Relaxed structures: Fd-3m La2Zr2O7(110) on Pnma YAlO3(001)

1 cell of La2Zr2O7(110) on 2 of YAlO3(001), with [1-10] along [010]; the film is strained by −1.6% and −3.5% in the plane and +2.1% along its normal. The learned potential PET-MAD placed the film on the substrate, for up to three pairs of terminations. DFT then relaxed up to 6 Å on each side of the interface, with the rest of the substrate held and the rest of the film rigid, and the same atoms of each slab alone.

The interface (28 Al, 20 La, 154 O, 28 Y and 20 Zr atoms), relaxed in r2SCAN+rVV10:
250
Lattice="0 7.3587 0 -10.6164 0 0 0 0 51.2" pbc="T T F"
O -8.899 0.129 6.524
O -3.591 0.129 6.524
O -8.899 3.551 6.522
O -3.59 3.551 6.522
O -10.599 5.519 7.064
O -5.291 5.519 7.064
Y -8.189 5.521 7.33
Y -2.881 5.521 7.33
Y -7.851 1.843 7.359
Y -2.543 1.843 7.359
Al -10.458 3.725 7.486
Al -5.15 3.725 7.486
Al -10.459 7.313 7.487
Al -5.151 7.313 7.487
O -5.518 1.84 7.556
O -0.21 1.84 7.556
O -6.829 3.954 8.448
O -1.521 3.954 8.448
O -6.828 7.083 8.451
O -1.52 7.083 8.451
O -9.535 3.957 9.04
O -4.227 3.957 9.04
O -9.534 7.078 9.038
O -4.226 7.078 9.038
O -8.104 1.839 9.571
O -2.796 1.839 9.571
Y -5.6 5.519 9.917
Y -0.292 5.519 9.917
Al -7.952 0.001 10.003
Al -2.644 0.001 10.003
Al -7.952 3.677 10.004
Al -2.644 3.677 10.004
Y -10.363 1.84 10.057
Y -5.055 1.84 10.057
O -7.826 5.518 10.429
O -2.518 5.518 10.429
O -6.411 0.337 11.075
O -1.103 0.337 11.075
O -6.411 3.342 11.075
O -1.103 3.342 11.075
O -9.051 0.328 11.546
O -3.743 0.328 11.546
O -9.051 3.351 11.546
O -3.743 3.351 11.546
O -10.505 5.519 12.161
O -5.197 5.519 12.161
Y -7.686 1.84 12.529
Y -2.378 1.84 12.529
Al -5.308 0 12.59
Al 0 0 12.59
Al -5.308 3.679 12.59
Al 0 3.679 12.59
Y -8.239 5.519 12.651
Y -2.93 5.519 12.651
O -5.419 1.84 13.019
O -0.111 1.84 13.019
O -6.864 4.001 13.656
O -1.556 4.001 13.656
O -6.864 7.037 13.656
O -1.556 7.037 13.656
O -9.518 4.001 14.108
O -4.21 4.001 14.108
O -9.518 7.037 14.108
O -4.21 7.037 14.108
O -8.073 1.84 14.745
O -2.765 1.84 14.745
Y -5.585 5.519 15.113
Y -0.276 5.519 15.113
Al -7.962 0 15.174
Al -2.654 0 15.174
Y -10.34 1.84 15.235
Y -5.032 1.84 15.235
Al -7.962 3.679 15.174
Al -2.654 3.679 15.174
O -7.851 5.519 15.604
O -2.543 5.519 15.604
O -6.406 0.322 16.24
O -1.098 0.322 16.24
O -6.406 3.357 16.24
O -1.098 3.357 16.24
O -9.06 0.322 16.692
O -3.752 0.322 16.692
O -9.06 3.357 16.692
O -3.752 3.357 16.692
O -10.505 5.519 17.329
O -5.197 5.519 17.329
Y -7.686 1.84 17.697
Y -2.378 1.84 17.697
Al -5.308 0 17.758
Al 0 0 17.758
Al -5.308 3.679 17.758
Al 0 3.679 17.758
Y -8.239 5.519 17.819
Y -2.93 5.519 17.819
O -5.419 1.84 18.188
O -0.111 1.84 18.188
O -6.882 3.986 18.794
O -1.552 4.021 18.833
O -1.553 7.017 18.832
O -6.882 7.051 18.793
O -9.527 4.003 19.283
O -4.2 4.009 19.273
O -9.527 7.034 19.283
O -4.2 7.028 19.27
O -2.73 1.84 19.923
O -8.13 1.839 19.966
Al -7.97 3.691 20.315
Y -5.574 5.52 20.26
Y -0.263 5.518 20.327
Al -7.971 7.345 20.314
Y -10.371 1.84 20.415
Y -4.992 1.842 20.44
Al -2.659 3.703 20.359
Al -2.66 7.334 20.358
O -7.843 5.519 20.712
O -2.518 5.518 20.844
O -6.418 0.314 21.334
O -6.42 3.369 21.338
O -1.083 0.278 21.374
O -1.083 3.4 21.376
O -3.752 0.319 21.849
O -9.073 0.222 21.906
O -9.073 3.45 21.907
O -3.749 3.365 21.858
O -5.29 5.52 22.475
Y -7.712 1.834 22.736
O -10.377 5.514 22.797
Al -0.112 0.022 22.902
Y -2.36 1.834 22.918
Al -0.116 3.649 22.907
Al -5.326 3.695 22.907
Y -8.038 5.512 22.919
Al -5.321 7.351 22.903
O -10.579 1.835 23.239
O -5.398 1.842 23.184
Y -2.897 5.508 23.161
O -6.961 3.849 23.909
O -6.955 7.176 23.899
O -1.605 3.779 23.974
O -1.595 7.242 23.971
O -4.268 6.993 24.443
O -4.295 4.06 24.463
La -5.764 1.889 25.509
Zr -5.497 5.563 25.498
O -8.104 1.843 26.421
O -8.711 5.496 26.424
La -2.475 3.644 26.512
O -6.245 7.165 26.537
La -2.444 7.354 26.463
O -6.254 4.02 26.606
O -4.118 5.539 26.923
O -1.268 5.49 26.93
O -4.008 1.82 26.956
O -1.019 1.812 26.963
Zr -8.218 3.704 27.228
Zr -8.213 7.271 27.189
O -9.659 0.15 28.588
O -9.664 3.455 28.618
O -7.115 6.968 28.845
Zr -0.363 1.784 28.914
O -7.069 3.721 28.892
Zr -5.631 5.384 28.982
La -5.347 1.715 29.07
La -0.491 5.467 29.071
O -1.716 0.281 29.3
O -1.706 3.285 29.291
O -4.388 3.914 29.461
O -4.423 6.888 29.513
O -10.075 1.731 30.946
O -6.898 1.744 30.946
O -3.868 1.744 30.944
La -8.266 3.582 30.945
Zr -2.958 3.581 30.945
O -9.635 5.419 30.946
O -6.456 5.428 30.945
O -2.051 5.419 30.947
La -8.266 7.261 30.946
Zr -2.96 7.261 30.943
O -1.649 0.209 32.561
O -1.655 3.274 32.567
O -4.264 3.889 32.562
O -4.268 6.955 32.564
La -5.612 1.743 32.891
Zr -0.305 1.742 32.891
Zr -5.611 5.422 32.891
La -0.305 5.423 32.891
O -9.572 0.214 33.223
O -9.577 3.278 33.219
O -6.956 3.888 33.22
O -6.963 6.951 33.218
O -7.359 1.74 34.84
O -4.327 1.74 34.839
O -1.147 1.748 34.838
Zr -8.268 3.582 34.836
La -2.958 3.581 34.838
O -9.177 5.423 34.837
O -4.767 5.41 34.838
O -1.589 5.423 34.838
Zr -8.266 7.26 34.838
La -2.958 7.261 34.837
O -9.572 0.209 36.455
O -9.576 3.276 36.456
O -6.957 3.889 36.454
O -6.963 6.953 36.46
La -5.614 1.744 36.784
Zr -0.303 1.742 36.783
Zr -5.614 5.422 36.784
La -0.303 5.422 36.783
O -1.648 0.208 37.113
O -1.655 3.272 37.111
O -4.264 3.893 37.116
O -4.269 6.957 37.111
O -10.075 1.731 38.731
O -6.898 1.744 38.731
O -3.868 1.744 38.73
La -8.266 3.582 38.73
Zr -2.958 3.581 38.73
O -9.635 5.419 38.731
O -6.456 5.428 38.73
O -2.051 5.419 38.732
La -8.266 7.261 38.731
Zr -2.96 7.261 38.728
O -1.657 0.234 40.298
O -1.657 3.25 40.303
O -4.292 3.892 40.308
O -4.292 6.951 40.305
La -5.454 1.742 40.55
Zr -5.585 5.423 40.628
Zr -0.338 1.739 40.786
La -0.355 5.423 40.759
O -9.586 0.169 41.016
O -9.584 3.312 41.007
O -6.923 3.829 41.048
O -6.921 7.016 41.054
O -4.711 5.421 42.537
O -1.362 1.741 42.608
Zr -8.22 3.672 42.571
O -1.728 5.42 42.578
Zr -8.217 7.168 42.577
O -4.624 1.74 42.66
La -2.928 3.54 42.697
La -2.924 7.302 42.71
O -9.211 5.42 42.755
O -8.14 1.742 43.156
O -6.909 3.974 44.104
O -6.91 6.867 44.112
Zr -5.386 5.421 44.376
La -5.798 1.749 44.546
O -4.284 3.726 44.739
O -4.278 7.109 44.742

The strained slab of Fd-3m La2Zr2O7(110) alone (20 La, 70 O and 20 Zr atoms), relaxed in r2SCAN+rVV10:
110
Lattice="0 7.3587 0 -10.6164 0 0 0 0 33.6" pbc="T T F"
O -4.323 3.707 6.891
O -4.321 7.093 6.891
La -5.823 1.724 7.091
Zr -5.42 5.401 7.249
O -6.943 3.947 7.522
O -6.944 6.853 7.518
O -8.174 1.721 8.465
La -2.96 3.526 8.929
O -9.229 5.399 8.874
La -2.96 7.276 8.926
O -4.621 1.721 8.979
O -1.387 1.721 9.031
O -1.747 5.4 9.04
Zr -8.255 3.647 9.057
O -4.748 5.402 9.089
Zr -8.255 7.154 9.055
O -9.615 0.143 10.622
O -9.613 3.297 10.627
O -6.947 3.796 10.576
O -6.947 7.008 10.573
Zr -0.368 1.72 10.852
La -0.382 5.4 10.882
Zr -5.619 5.402 11.006
La -5.496 1.723 11.083
O -1.687 0.207 11.329
O -1.685 3.234 11.329
O -4.319 3.877 11.324
O -4.32 6.927 11.325
O -10.107 1.711 12.909
O -6.929 1.724 12.908
O -3.9 1.724 12.907
La -8.298 3.562 12.908
Zr -2.989 3.561 12.908
O -9.667 5.4 12.909
O -6.487 5.408 12.908
O -2.082 5.4 12.91
La -8.298 7.241 12.908
Zr -2.991 7.242 12.906
O -1.681 0.19 14.524
O -1.687 3.254 14.53
O -4.296 3.869 14.525
O -4.3 6.935 14.527
La -5.643 1.723 14.854
Zr -0.337 1.723 14.854
Zr -5.643 5.402 14.854
La -0.337 5.403 14.854
O -9.604 0.194 15.186
O -9.609 3.258 15.182
O -6.988 3.868 15.183
O -6.995 6.931 15.181
O -7.391 1.72 16.802
O -4.359 1.72 16.802
O -1.179 1.728 16.8
Zr -8.3 3.562 16.799
La -2.99 3.561 16.801
O -9.208 5.404 16.8
O -4.798 5.39 16.801
O -1.621 5.404 16.801
Zr -8.298 7.24 16.8
La -2.99 7.241 16.8
O -9.604 0.19 18.418
O -9.608 3.256 18.419
O -6.989 3.869 18.416
O -6.995 6.933 18.423
La -5.645 1.724 18.747
Zr -0.335 1.722 18.746
Zr -5.645 5.402 18.747
La -0.335 5.403 18.746
O -1.68 0.188 19.075
O -1.687 3.252 19.073
O -4.295 3.874 19.078
O -4.301 6.938 19.074
O -10.107 1.711 20.694
O -6.929 1.724 20.694
O -3.9 1.724 20.692
La -8.298 3.562 20.693
Zr -2.989 3.561 20.693
O -9.667 5.4 20.694
O -6.487 5.408 20.693
O -2.082 5.4 20.695
La -8.298 7.241 20.694
Zr -2.991 7.242 20.691
O -1.688 0.214 22.261
O -1.688 3.23 22.266
O -4.323 3.872 22.271
O -4.323 6.931 22.268
La -5.485 1.722 22.513
Zr -5.617 5.403 22.59
Zr -0.369 1.719 22.748
La -0.387 5.403 22.721
O -9.618 0.149 22.979
O -9.616 3.293 22.97
O -6.955 3.809 23.011
O -6.953 6.997 23.017
Zr -8.252 3.652 24.534
O -4.743 5.401 24.5
O -1.76 5.4 24.541
Zr -8.249 7.148 24.54
O -4.655 1.72 24.622
O -1.394 1.721 24.571
La -2.96 3.52 24.66
O -9.243 5.4 24.718
La -2.956 7.282 24.673
O -8.171 1.722 25.119
O -6.941 3.954 26.067
O -6.942 6.847 26.074
Zr -5.418 5.401 26.338
La -5.829 1.729 26.509
O -4.316 3.706 26.702
O -4.31 7.089 26.705

The interface (28 Al, 20 La, 154 O, 28 Y and 20 Zr atoms), relaxed in r2SCAN+rVV10:
250
Lattice="0 7.3587 0 -10.6164 0 0 0 0 53.76" pbc="T T F"
O -7.224 0.106 7.303
O -1.916 0.106 7.303
O -8.912 3.605 7.391
O -3.604 3.605 7.391
O -10.472 5.619 7.903
O -5.163 5.619 7.903
Y -8.159 5.644 8.23
Y -2.851 5.644 8.23
Y -7.856 1.975 8.289
Y -2.548 1.975 8.289
Al -5.666 7.308 8.331
Al -0.358 7.308 8.331
Al -10.424 3.791 8.374
Al -5.116 3.791 8.374
O -5.422 1.831 8.496
O -0.114 1.831 8.496
O -6.816 3.99 9.26
O -1.508 3.99 9.26
O -6.749 6.945 9.685
O -1.44 6.945 9.685
O -9.423 7.127 9.716
O -4.115 7.127 9.716
O -9.529 3.94 9.956
O -4.221 3.94 9.956
O -8.046 1.857 10.517
O -2.738 1.857 10.517
Y -10.365 1.824 10.944
Y -5.057 1.824 10.944
Y -5.52 5.529 10.892
Y -0.212 5.529 10.892
Al -7.955 3.687 10.958
Al -2.647 3.687 10.958
Al -7.955 7.352 10.963
Al -2.647 7.352 10.963
O -7.866 5.495 11.406
O -2.558 5.495 11.406
O -6.384 3.365 11.985
O -1.076 3.365 11.985
O -6.432 0.361 12.083
O -1.124 0.361 12.083
O -9.096 0.319 12.428
O -3.788 0.319 12.428
O -9.049 3.343 12.492
O -3.74 3.343 12.492
O -10.505 5.519 13.11
O -5.197 5.519 13.11
Al -5.308 0 13.539
Al 0 0 13.539
Y -7.686 1.84 13.479
Y -2.378 1.84 13.479
Al -5.308 3.679 13.539
Al 0 3.679 13.539
Y -8.239 5.519 13.6
Y -2.93 5.519 13.6
O -5.419 1.84 13.969
O -0.111 1.84 13.969
O -6.864 4.001 14.606
O -1.556 4.001 14.606
O -6.864 7.037 14.606
O -1.556 7.037 14.606
O -9.518 4.001 15.057
O -4.21 4.001 15.057
O -9.518 7.037 15.057
O -4.21 7.037 15.057
O -8.073 1.84 15.694
O -2.765 1.84 15.694
Al -7.962 0 16.123
Al -2.654 0 16.123
Al -7.962 3.679 16.123
Al -2.654 3.679 16.123
Y -5.585 5.519 16.063
Y -0.276 5.519 16.063
Y -10.34 1.84 16.184
Y -5.032 1.84 16.184
O -7.851 5.519 16.553
O -2.543 5.519 16.553
O -6.406 0.322 17.19
O -1.098 0.322 17.19
O -6.406 3.357 17.19
O -1.098 3.357 17.19
O -9.06 0.322 17.641
O -3.752 0.322 17.641
O -9.06 3.357 17.641
O -3.752 3.357 17.641
O -10.505 5.519 18.278
O -5.197 5.519 18.278
Y -7.686 1.84 18.647
Y -2.378 1.84 18.647
Al -5.308 0 18.707
Al 0 0 18.707
Al -5.308 3.679 18.707
Al 0 3.679 18.707
Y -8.239 5.519 18.768
Y -2.93 5.519 18.768
O -5.419 1.84 19.137
O -0.111 1.84 19.137
O -1.547 4.051 19.748
O -6.842 4.001 19.801
O -6.867 7.034 19.762
O -1.58 7.025 19.791
O -9.503 7.045 20.209
O -9.523 3.991 20.26
O -4.181 4.009 20.284
O -4.193 7.027 20.254
O -7.98 1.842 20.828
O -2.828 1.899 20.873
Y -0.316 5.572 21.134
Al -2.582 3.697 21.208
Al -7.909 0.025 21.335
Y -10.265 1.771 21.302
Y -5.152 1.78 21.293
Al -2.689 0.051 21.423
Al -7.898 3.633 21.372
Y -5.533 5.519 21.409
O -7.84 5.481 21.78
O -2.675 5.451 21.959
O -6.345 0.186 22.294
O -1.002 0.246 22.258
O -1.126 3.348 22.265
O -6.225 3.428 22.38
O -9.085 0.416 22.762
O -3.83 0.569 22.819
O -9.032 3.145 22.859
O -10.286 5.405 23.364
Al -10.574 3.725 23.48
Al -10.54 7.121 23.699
O -5.54 5.707 23.816
Al -5.286 0.156 23.907
Y -7.905 5.689 23.991
Al -5.835 3.293 24.165
O -4.05 3.369 24.316
O -6.285 1.53 24.522
Y -3.155 5.513 24.531
Y -2.667 1.552 24.663
O -1.357 7.07 24.748
Y -8.489 1.937 24.851
O -0.255 2.759 24.859
O -7.317 3.884 24.996
O -9.24 7.159 25.113
O -4.071 7.347 25.28
O -2.069 4.795 26.394
O -1.979 1.671 26.734
Zr -0.685 3.318 26.917
La -0.27 6.995 26.855
O -9.643 1.907 27.118
O -9.939 4.794 27.361
O -8.576 6.985 28.295
La -3.29 1.39 28.727
O -7.578 3.311 28.675
La -3.278 5.144 28.714
O -4.489 3.282 28.834
O -1.41 3.32 28.823
O -4.863 6.941 28.839
O -1.685 6.926 28.78
Zr -8.519 1.548 28.868
Zr -8.544 5.061 28.87
O -9.902 1.68 30.295
O -7.214 1.204 30.43
O -9.881 4.908 30.358
O -7.224 5.384 30.444
Zr -5.848 6.96 30.647
La -5.821 3.293 30.692
Zr -0.618 3.298 30.74
La -0.737 6.965 30.844
O -4.541 1.118 31.119
O -1.908 1.77 31.094
O -1.915 4.811 31.093
O -4.534 5.444 31.108
La -8.54 1.449 32.689
Zr -3.232 1.448 32.689
O -10.351 3.295 32.689
O -7.171 3.287 32.69
O -4.139 3.287 32.691
La -8.54 5.128 32.69
Zr -3.23 5.129 32.687
O -9.909 6.971 32.69
O -6.731 6.957 32.69
O -2.322 6.97 32.688
O -4.535 1.141 34.311
O -1.926 1.756 34.307
O -1.922 4.823 34.308
O -4.541 5.436 34.305
La -5.885 3.291 34.636
Zr -0.579 3.289 34.635
Zr -5.885 6.969 34.635
La -0.579 6.969 34.635
O -7.229 1.146 34.963
O -9.85 1.755 34.964
O -9.843 4.819 34.962
O -7.234 5.441 34.967
Zr -8.539 1.45 36.58
La -3.232 1.449 36.582
O -7.63 3.291 36.581
O -4.601 3.291 36.582
O -1.423 3.278 36.583
Zr -8.54 5.128 36.582
La -3.232 5.129 36.582
O -9.447 6.966 36.584
O -5.043 6.975 36.582
O -1.863 6.966 36.583
O -7.23 1.144 38.201
O -9.849 1.756 38.198
O -9.843 4.821 38.204
O -7.234 5.436 38.199
La -5.887 3.29 38.527
Zr -0.577 3.289 38.528
Zr -5.887 6.969 38.528
La -0.576 6.97 38.528
O -4.535 1.14 38.855
O -1.926 1.761 38.86
O -1.921 4.825 38.856
O -4.542 5.435 38.857
La -8.54 1.449 40.474
Zr -3.232 1.448 40.474
O -10.351 3.295 40.474
O -7.171 3.287 40.475
O -4.139 3.287 40.476
La -8.54 5.128 40.475
Zr -3.23 5.129 40.473
O -9.909 6.971 40.475
O -6.731 6.957 40.475
O -2.322 6.97 40.474
O -4.534 1.118 42.048
O -1.898 4.819 42.049
O -4.534 5.46 42.043
O -1.898 1.76 42.052
La -0.736 6.968 42.294
Zr -0.605 3.29 42.372
La -5.835 3.29 42.503
Zr -5.853 6.966 42.53
O -7.222 1.18 42.751
O -9.883 1.697 42.792
O -9.885 4.884 42.798
O -7.22 5.395 42.76
Zr -8.586 1.54 44.315
O -4.462 3.288 44.322
O -1.479 3.289 44.281
Zr -8.589 5.036 44.321
La -3.262 1.408 44.441
O -4.828 6.967 44.352
O -1.566 6.966 44.404
O -7.595 3.287 44.499
La -3.266 5.169 44.454
O -8.667 6.969 44.9
O -9.897 1.841 45.848
O -9.896 4.735 45.856
Zr -0.804 3.289 46.12
La -0.393 6.976 46.29
O -1.906 1.594 46.483
O -1.912 4.976 46.486
